Relaxed structures: P-4m2 AlInP2(100) [zincblende (110)] on P63/mmc K3Bi(10-10)

6 cells of AlInP2(100) on 2 of K3Bi(10-10), with [001] along [0001]; the film is strained by +2.1% and −4.6% in the plane and +1.6% along its normal. The learned potential PET-MAD placed the film on the substrate, for up to three pairs of terminations. DFT then relaxed up to 6 Å on each side of the interface, with the rest of the substrate held and the rest of the film rigid, and the same atoms of each slab alone.

The interface (30 Al, 20 Bi, 30 In, 60 K and 60 P atoms), relaxed in r2SCAN+rVV10:
200
Lattice="0 10.8565 0 -12.2572 0 0 0 0 60.48" pbc="T T F"
K -9.188 8.148 7.154
K -3.06 8.148 7.154
K -6.132 0.832 8.885
K -0.003 0.832 8.885
K -6.13 4.596 8.887
K -0.001 4.596 8.887
Bi -12.254 8.142 9.017
Bi -6.125 8.142 9.017
Bi -9.193 2.713 10.513
Bi -3.065 2.713 10.513
K -9.198 6.325 10.716
K -3.069 6.325 10.716
K -9.196 9.955 10.72
K -3.067 9.955 10.72
K -6.13 2.713 12.385
K -0.001 2.713 12.385
K -6.131 8.135 12.52
K -0.002 8.135 12.52
K -9.193 0.899 14.215
K -3.064 0.899 14.215
K -9.193 4.529 14.215
K -3.064 4.529 14.215
Bi -9.193 8.142 14.215
Bi -3.064 8.142 14.215
Bi -6.129 2.714 15.985
Bi 0 2.714 15.985
K -6.129 6.327 15.985
K 0 6.327 15.985
K -6.129 9.957 15.985
K 0 9.957 15.985
K -9.193 2.714 17.754
K -3.064 2.714 17.754
K -9.193 8.142 17.754
K -3.064 8.142 17.754
K -6.129 0.899 19.523
K 0 0.899 19.523
K -6.129 4.529 19.523
K 0 4.529 19.523
Bi -6.129 8.142 19.523
Bi 0 8.142 19.523
Bi -9.193 2.714 21.292
Bi -3.064 2.714 21.292
K -9.193 6.327 21.292
K -3.064 6.327 21.292
K -9.193 9.957 21.292
K -3.064 9.957 21.292
K -6.129 2.714 23.061
K 0 2.714 23.061
K -6.129 8.142 23.061
K 0 8.142 23.061
K -9.193 0.899 24.83
K -3.064 0.899 24.83
K -9.193 4.529 24.83
K -3.064 4.529 24.83
Bi -9.193 8.142 24.83
Bi -3.064 8.142 24.83
Bi -6.129 2.714 26.6
Bi 0 2.714 26.6
K -6.129 6.327 26.6
K 0 6.327 26.6
K -6.129 9.957 26.6
K 0 9.957 26.6
K -9.229 2.272 28.357
K -3.021 2.284 28.355
K -9.32 8.241 28.748
K -2.923 8.224 28.737
K -6.124 4.458 29.676
K -12.243 4.01 30.007
Bi -6.116 8.016 30.059
K -6.107 0.764 30.284
Bi -12.241 7.633 31.286
Bi -9.107 2.53 31.706
Bi -3.094 2.529 31.705
K -8.885 6.079 31.93
K -3.338 6.078 31.938
K -12.223 0.213 32.034
K -8.295 9.783 32.619
K -3.887 9.789 32.601
K -6.1 3.588 32.986
K -12.232 4.15 33.315
In -12.228 7.627 34.425
P -6.097 0.561 34.613
In -8.368 1.911 34.55
In -3.828 1.91 34.55
P -6.096 6.064 34.719
P -10.216 0.218 34.794
P -1.978 0.219 34.794
P -10.211 6.026 34.774
P -1.988 6.028 34.775
In -12.226 1.474 35.417
In -8.172 7.213 35.408
In -4.025 7.218 35.41
P -8.164 3.496 36.629
P -4.028 3.495 36.63
Al -6.095 4.716 36.712
Al -6.097 10.416 36.736
P -12.225 3.562 36.781
Al -10.159 4.807 36.782
Al -2.034 4.808 36.782
P -12.224 8.875 36.76
Al -10.225 10.139 36.921
Al -1.966 10.139 36.921
P -8.091 9.098 36.953
P -4.101 9.101 36.957
In -8.135 2.122 38.78
In -4.056 2.121 38.78
P -6.095 5.92 38.806
In -12.223 7.457 38.832
P -10.175 0.608 38.886
P -6.096 0.634 38.866
P -2.015 0.608 38.886
In -12.223 2.07 38.882
P -10.167 5.981 38.858
P -2.022 5.981 38.858
In -8.105 7.451 38.904
In -4.084 7.45 38.904
P -12.224 3.553 40.887
P -8.138 3.553 40.887
P -4.052 3.553 40.887
Al -10.181 4.778 40.887
Al -6.095 4.778 40.887
Al -2.01 4.778 40.887
P -12.224 8.982 40.887
P -8.138 8.982 40.887
P -4.052 8.982 40.887
Al -10.181 10.207 40.887
Al -6.095 10.207 40.887
Al -2.01 10.207 40.887
P -10.181 0.582 42.919
P -6.095 0.582 42.919
P -2.009 0.582 42.919
In -12.224 2.063 42.919
In -8.138 2.063 42.919
In -4.052 2.063 42.919
P -10.181 6.01 42.919
P -6.095 6.01 42.919
P -2.009 6.01 42.919
In -12.224 7.491 42.919
In -8.138 7.491 42.919
In -4.052 7.491 42.919
P -12.224 3.553 44.95
P -8.138 3.553 44.95
P -4.052 3.553 44.95
P -12.224 8.982 44.95
P -8.138 8.982 44.95
P -4.052 8.982 44.95
Al -10.181 4.778 44.95
Al -6.095 4.778 44.95
Al -2.01 4.778 44.95
Al -10.181 10.207 44.95
Al -6.095 10.207 44.95
Al -2.01 10.207 44.95
P -10.181 0.582 46.982
P -6.095 0.582 46.982
P -2.009 0.582 46.982
In -12.224 2.063 46.982
In -8.138 2.063 46.982
In -4.052 2.063 46.982
P -10.181 6.01 46.982
P -6.095 6.01 46.982
P -2.009 6.01 46.982
In -12.224 7.491 46.982
In -8.138 7.491 46.982
In -4.052 7.491 46.982
P -12.224 3.531 49.042
P -8.138 3.531 49.042
P -4.052 3.531 49.042
Al -10.181 4.763 48.985
Al -6.095 4.763 48.985
Al -2.01 4.763 48.985
P -12.224 8.959 49.042
P -8.138 8.959 49.042
P -4.052 8.959 49.042
Al -10.181 10.192 48.985
Al -6.095 10.192 48.985
Al -2.01 10.192 48.985
P -10.182 0.608 50.99
P -6.096 0.608 50.99
P -2.01 0.608 50.99
P -10.182 6.036 50.99
P -6.096 6.036 50.99
P -2.01 6.036 50.99
In -12.223 2.088 51.161
In -8.138 2.088 51.161
In -4.052 2.088 51.161
In -12.223 7.516 51.161
In -8.138 7.516 51.161
In -4.052 7.516 51.161
Al -10.182 4.417 52.674
Al -6.096 4.417 52.674
Al -2.011 4.417 52.674
Al -10.182 9.845 52.674
Al -6.096 9.845 52.674
Al -2.011 9.845 52.674
P -12.226 3.432 53.341
P -8.14 3.432 53.341
P -4.054 3.432 53.341
P -12.226 8.861 53.341
P -8.14 8.861 53.341
P -4.054 8.861 53.341

The strained slab of P-4m2 AlInP2(100) [zincblende (110)] alone (30 Al, 30 In and 60 P atoms), relaxed in r2SCAN+rVV10:
120
Lattice="0 10.8565 0 -12.2572 0 0 0 0 32" pbc="T T F"
P -10.179 0.377 6.642
P -6.093 0.377 6.642
P -2.007 0.376 6.641
P -10.179 5.805 6.643
P -6.092 5.804 6.642
P -2.007 5.804 6.642
In -12.222 1.676 7.186
In -8.136 1.676 7.187
In -4.049 1.676 7.186
In -12.222 7.105 7.187
In -8.135 7.104 7.187
In -4.05 7.105 7.187
P -12.22 3.552 8.83
P -8.134 3.552 8.831
P -4.049 3.553 8.831
Al -10.177 4.785 8.774
Al -6.092 4.786 8.774
Al -2.006 4.785 8.774
P -12.22 8.981 8.831
P -8.134 8.981 8.831
P -4.048 8.981 8.831
Al -10.177 10.214 8.774
Al -6.091 10.214 8.774
Al -2.006 10.214 8.774
P -10.178 0.562 10.852
P -6.091 0.563 10.852
P -2.006 0.562 10.852
In -12.22 2.053 10.883
In -8.134 2.053 10.884
In -4.048 2.053 10.883
P -10.177 5.99 10.852
P -6.091 5.99 10.852
P -2.006 5.99 10.852
In -12.22 7.481 10.883
In -8.134 7.481 10.883
In -4.049 7.481 10.883
P -12.22 3.561 12.897
P -8.134 3.561 12.897
P -4.049 3.561 12.897
Al -10.177 4.786 12.897
Al -6.091 4.786 12.897
Al -2.006 4.786 12.897
P -12.22 8.989 12.897
P -8.134 8.989 12.897
P -4.049 8.989 12.897
Al -10.177 10.214 12.897
Al -6.091 10.214 12.897
Al -2.006 10.214 12.897
P -10.177 0.589 14.929
P -6.091 0.589 14.929
P -2.006 0.589 14.929
In -12.22 2.07 14.929
In -8.134 2.07 14.929
In -4.049 2.07 14.929
P -10.177 6.018 14.929
P -6.091 6.018 14.929
P -2.006 6.018 14.929
In -12.22 7.498 14.929
In -8.134 7.498 14.929
In -4.049 7.498 14.929
P -12.22 3.561 16.96
P -8.134 3.561 16.96
P -4.049 3.561 16.96
Al -10.177 4.786 16.961
Al -6.091 4.786 16.961
Al -2.006 4.786 16.961
P -12.22 8.989 16.96
P -8.134 8.989 16.96
P -4.049 8.989 16.96
Al -10.177 10.214 16.961
Al -6.091 10.214 16.961
Al -2.006 10.214 16.961
P -10.177 0.589 18.992
P -6.091 0.589 18.992
P -2.006 0.589 18.992
In -12.22 2.07 18.992
In -8.134 2.07 18.992
In -4.049 2.07 18.992
P -10.177 6.018 18.992
P -6.091 6.018 18.992
P -2.006 6.018 18.992
In -12.22 7.498 18.992
In -8.134 7.498 18.992
In -4.049 7.498 18.992
Al -10.177 4.771 20.995
Al -6.092 4.771 20.995
Al -2.006 4.771 20.995
Al -10.177 10.199 20.995
Al -6.092 10.199 20.995
Al -2.006 10.199 20.995
P -12.22 3.538 21.052
P -8.134 3.538 21.052
P -4.049 3.538 21.052
P -12.22 8.966 21.052
P -8.134 8.966 21.052
P -4.049 8.966 21.052
P -10.178 0.615 23
P -6.092 0.615 23
P -2.006 0.615 23
P -10.178 6.043 23
P -6.092 6.043 23
P -2.006 6.043 23
In -12.22 2.095 23.171
In -8.134 2.095 23.171
In -4.048 2.095 23.171
In -12.22 7.524 23.171
In -8.134 7.524 23.171
In -4.048 7.524 23.171
Al -10.178 4.425 24.684
Al -6.093 4.425 24.684
Al -2.007 4.425 24.684
Al -10.178 9.853 24.684
Al -6.093 9.853 24.684
Al -2.007 9.853 24.684
P -12.222 3.44 25.351
P -8.136 3.44 25.351
P -4.051 3.44 25.351
P -12.222 8.868 25.351
P -8.136 8.868 25.351
P -4.051 8.868 25.351

The interface (30 Al, 20 Bi, 30 In, 60 K and 60 P atoms), relaxed in r2SCAN+rVV10:
200
Lattice="0 10.8565 0 -12.2572 0 0 0 0 60.48" pbc="T T F"
K -9.188 8.148 7.205
K -3.06 8.148 7.205
K -6.132 0.832 8.936
K -0.003 0.832 8.936
K -6.13 4.596 8.938
K -0.001 4.596 8.938
Bi -12.254 8.142 9.068
Bi -6.125 8.142 9.068
Bi -9.193 2.713 10.564
Bi -3.065 2.713 10.564
K -9.198 6.325 10.767
K -3.069 6.325 10.767
K -9.196 9.955 10.771
K -3.067 9.955 10.771
K -6.13 2.713 12.436
K -0.001 2.713 12.436
K -6.131 8.135 12.571
K -0.002 8.135 12.571
K -9.193 0.899 14.266
K -3.064 0.899 14.266
K -9.193 4.529 14.266
K -3.064 4.529 14.266
Bi -9.193 8.142 14.266
Bi -3.064 8.142 14.266
Bi -6.129 2.714 16.036
Bi 0 2.714 16.036
K -6.129 6.327 16.036
K 0 6.327 16.036
K -6.129 9.957 16.036
K 0 9.957 16.036
K -9.193 2.714 17.805
K -3.064 2.714 17.805
K -9.193 8.142 17.805
K -3.064 8.142 17.805
K -6.129 0.899 19.574
K 0 0.899 19.574
K -6.129 4.529 19.574
K 0 4.529 19.574
Bi -6.129 8.142 19.574
Bi 0 8.142 19.574
Bi -9.193 2.714 21.343
Bi -3.064 2.714 21.343
K -9.193 6.327 21.343
K -3.064 6.327 21.343
K -9.193 9.957 21.343
K -3.064 9.957 21.343
K -6.129 2.714 23.112
K 0 2.714 23.112
K -6.129 8.142 23.112
K 0 8.142 23.112
K -9.193 0.899 24.881
K -3.064 0.899 24.881
K -9.193 4.529 24.881
K -3.064 4.529 24.881
Bi -9.193 8.142 24.881
Bi -3.064 8.142 24.881
Bi -6.129 2.714 26.651
Bi 0 2.714 26.651
K -6.129 6.327 26.651
K 0 6.327 26.651
K -6.129 9.957 26.651
K 0 9.957 26.651
K -3.118 2.213 28.481
K -9.143 2.272 28.484
K -9.145 8.333 28.487
K -3.115 8.312 28.486
K -0.026 4.513 29.734
K -6.102 4.103 29.91
Bi -0.003 8.081 30.148
Bi -6.132 7.695 30.3
K -0.002 0.851 30.486
K -9.229 6.25 31.639
K -3.037 6.259 31.659
K -6.137 0.114 31.87
Bi -9.312 2.665 31.935
Bi -2.967 2.667 31.933
K -10.03 9.754 32.629
K -2.234 9.755 32.635
K -0.009 3.888 33.11
K -6.148 4.207 33.389
P -0.014 0.775 34.443
Al -10.04 1.921 34.547
Al -2.245 1.922 34.545
P -8.096 0.518 34.655
P -4.189 0.519 34.653
P -8.201 6.383 34.686
P -4.096 6.383 34.689
P -0.022 6.448 34.697
Al -6.149 7.4 35.295
Al -6.143 1.457 35.419
Al -10.23 7.253 35.494
Al -2.069 7.251 35.5
P -10.231 3.23 36.677
P -2.061 3.229 36.676
In -0.018 4.761 36.74
In -0.017 10.487 36.681
P -6.146 3.344 36.842
In -8.258 4.799 36.767
In -4.034 4.798 36.768
In -8.181 10.265 36.916
In -4.111 10.265 36.915
P -6.146 8.792 37.115
P -10.288 8.904 37.076
P -2.003 8.905 37.078
P -8.194 0.933 38.933
P -4.098 0.932 38.933
P -0.018 0.918 38.887
Al -6.146 2.142 38.931
Al -10.243 2.16 38.861
Al -2.05 2.16 38.861
P -0.017 6.227 38.856
P -8.211 6.252 38.874
P -4.08 6.252 38.875
Al -6.146 7.442 39.005
Al -10.255 7.503 38.976
Al -2.036 7.503 38.976
P -10.232 3.345 40.954
P -6.146 3.345 40.954
P -2.06 3.345 40.954
In -8.189 4.826 40.953
In -4.103 4.826 40.953
In -0.018 4.826 40.953
P -10.232 8.774 40.954
P -6.146 8.774 40.954
P -2.06 8.774 40.954
In -8.189 10.254 40.953
In -4.103 10.254 40.953
In -0.018 10.254 40.953
P -8.189 0.888 42.985
P -4.103 0.888 42.985
P -0.017 0.888 42.985
Al -10.232 2.113 42.985
Al -6.146 2.113 42.985
Al -2.061 2.113 42.985
P -8.189 6.316 42.985
P -4.103 6.316 42.985
P -0.017 6.316 42.985
Al -10.232 7.541 42.985
Al -6.146 7.541 42.985
Al -2.061 7.541 42.985
P -10.232 3.345 45.017
P -6.146 3.345 45.017
P -2.06 3.345 45.017
In -8.189 4.826 45.017
In -4.103 4.826 45.017
In -0.018 4.826 45.017
P -10.232 8.774 45.017
P -6.146 8.774 45.017
P -2.06 8.774 45.017
In -8.189 10.254 45.017
In -4.103 10.254 45.017
In -0.018 10.254 45.017
P -8.189 0.888 47.048
P -4.103 0.888 47.048
P -0.017 0.888 47.048
Al -10.232 2.113 47.049
Al -6.146 2.113 47.049
Al -2.061 2.113 47.049
P -8.189 6.316 47.048
P -4.103 6.316 47.048
P -0.017 6.316 47.048
Al -10.232 7.541 47.049
Al -6.146 7.541 47.049
Al -2.061 7.541 47.049
In -8.188 4.809 49.048
In -4.102 4.809 49.048
In -0.016 4.809 49.048
In -8.188 10.237 49.048
In -4.102 10.237 49.048
In -0.016 10.237 49.048
P -10.232 3.318 49.094
P -6.146 3.318 49.094
P -2.06 3.318 49.094
P -10.232 8.746 49.094
P -6.146 8.746 49.094
P -2.06 8.746 49.094
P -8.188 0.873 51.107
P -4.103 0.873 51.107
P -0.017 0.873 51.107
P -8.188 6.301 51.107
P -4.103 6.301 51.107
P -0.017 6.301 51.107
Al -10.232 2.094 51.162
Al -6.146 2.094 51.162
Al -2.06 2.094 51.162
Al -10.232 7.522 51.162
Al -6.146 7.522 51.162
Al -2.06 7.522 51.162
In -8.195 4.414 52.735
In -4.109 4.414 52.735
In -0.023 4.414 52.735
In -8.195 9.842 52.735
In -4.109 9.842 52.735
In -0.023 9.842 52.735
P -10.237 3.125 53.294
P -6.151 3.125 53.294
P -2.065 3.125 53.294
P -10.237 8.553 53.294
P -6.151 8.553 53.294
P -2.065 8.553 53.294

The strained slab of P-4m2 AlInP2(100) [zincblende (110)] alone (30 Al, 30 In and 60 P atoms), relaxed in r2SCAN+rVV10:
120
Lattice="0 10.8565 0 -12.2572 0 0 0 0 32" pbc="T T F"
P -8.192 0.748 6.652
P -4.104 0.751 6.653
P -0.018 0.752 6.651
P -8.191 6.176 6.652
P -4.107 6.177 6.652
P -0.02 6.181 6.654
Al -10.232 1.737 7.321
Al -6.148 1.736 7.32
Al -2.06 1.737 7.32
Al -10.233 7.165 7.321
Al -6.149 7.165 7.319
Al -2.064 7.164 7.321
In -8.188 4.837 8.831
In -4.103 4.838 8.831
In -0.018 4.838 8.831
In -8.189 10.265 8.831
In -4.102 10.266 8.831
In -0.017 10.267 8.83
P -10.233 3.357 9.005
P -6.146 3.356 9.003
P -2.062 3.356 9.004
P -10.233 8.785 9.004
P -6.147 8.786 9.003
P -2.06 8.785 9.004
P -8.188 0.85 10.949
P -4.102 0.851 10.949
P -0.017 0.852 10.949
P -8.188 6.279 10.948
P -4.103 6.279 10.949
P -0.017 6.279 10.948
Al -10.231 2.08 11.009
Al -6.145 2.08 11.008
Al -2.06 2.081 11.009
Al -10.231 7.509 11.008
Al -6.146 7.51 11.007
Al -2.06 7.509 11.008
P -10.232 3.332 13.009
P -6.146 3.332 13.009
P -2.06 3.332 13.009
In -8.189 4.813 13.009
In -4.103 4.813 13.009
In -0.017 4.813 13.009
P -10.232 8.761 13.009
P -6.146 8.761 13.009
P -2.06 8.761 13.009
In -8.189 10.241 13.009
In -4.103 10.241 13.009
In -0.017 10.241 13.009
P -8.189 0.875 15.04
P -4.103 0.875 15.04
P -0.017 0.875 15.04
Al -10.232 2.1 15.041
Al -6.146 2.1 15.041
Al -2.06 2.1 15.041
P -8.189 6.303 15.04
P -4.103 6.303 15.04
P -0.017 6.303 15.04
Al -10.232 7.528 15.041
Al -6.146 7.528 15.041
Al -2.06 7.528 15.041
P -10.232 3.332 17.072
P -6.146 3.332 17.072
P -2.06 3.332 17.072
In -8.189 4.813 17.072
In -4.103 4.813 17.072
In -0.017 4.813 17.072
P -10.232 8.761 17.072
P -6.146 8.761 17.072
P -2.06 8.761 17.072
In -8.189 10.241 17.072
In -4.103 10.241 17.072
In -0.017 10.241 17.072
P -8.189 0.875 19.103
P -4.103 0.875 19.103
P -0.017 0.875 19.103
Al -10.232 2.1 19.104
Al -6.146 2.1 19.104
Al -2.06 2.1 19.104
P -8.189 6.303 19.103
P -4.103 6.303 19.103
P -0.017 6.303 19.103
Al -10.232 7.528 19.104
Al -6.146 7.528 19.104
Al -2.06 7.528 19.104
P -10.232 3.305 21.149
P -6.146 3.305 21.149
P -2.06 3.305 21.149
In -8.188 4.796 21.104
In -4.102 4.796 21.104
In -0.016 4.796 21.104
P -10.232 8.733 21.149
P -6.146 8.733 21.149
P -2.06 8.733 21.149
In -8.188 10.224 21.104
In -4.102 10.224 21.104
In -0.016 10.224 21.104
P -8.188 0.86 23.162
P -4.103 0.86 23.162
P -0.017 0.86 23.162
Al -10.231 2.081 23.218
Al -6.146 2.081 23.218
Al -2.06 2.081 23.218
P -8.188 6.288 23.162
P -4.103 6.288 23.162
P -0.017 6.288 23.162
Al -10.231 7.509 23.218
Al -6.146 7.509 23.218
Al -2.06 7.509 23.218
In -8.194 4.401 24.791
In -4.109 4.401 24.791
In -0.023 4.401 24.791
In -8.194 9.829 24.791
In -4.109 9.829 24.791
In -0.023 9.829 24.791
P -10.237 3.112 25.349
P -6.151 3.112 25.349
P -2.065 3.112 25.349
P -10.237 8.54 25.349
P -6.151 8.54 25.349
P -2.065 8.54 25.349
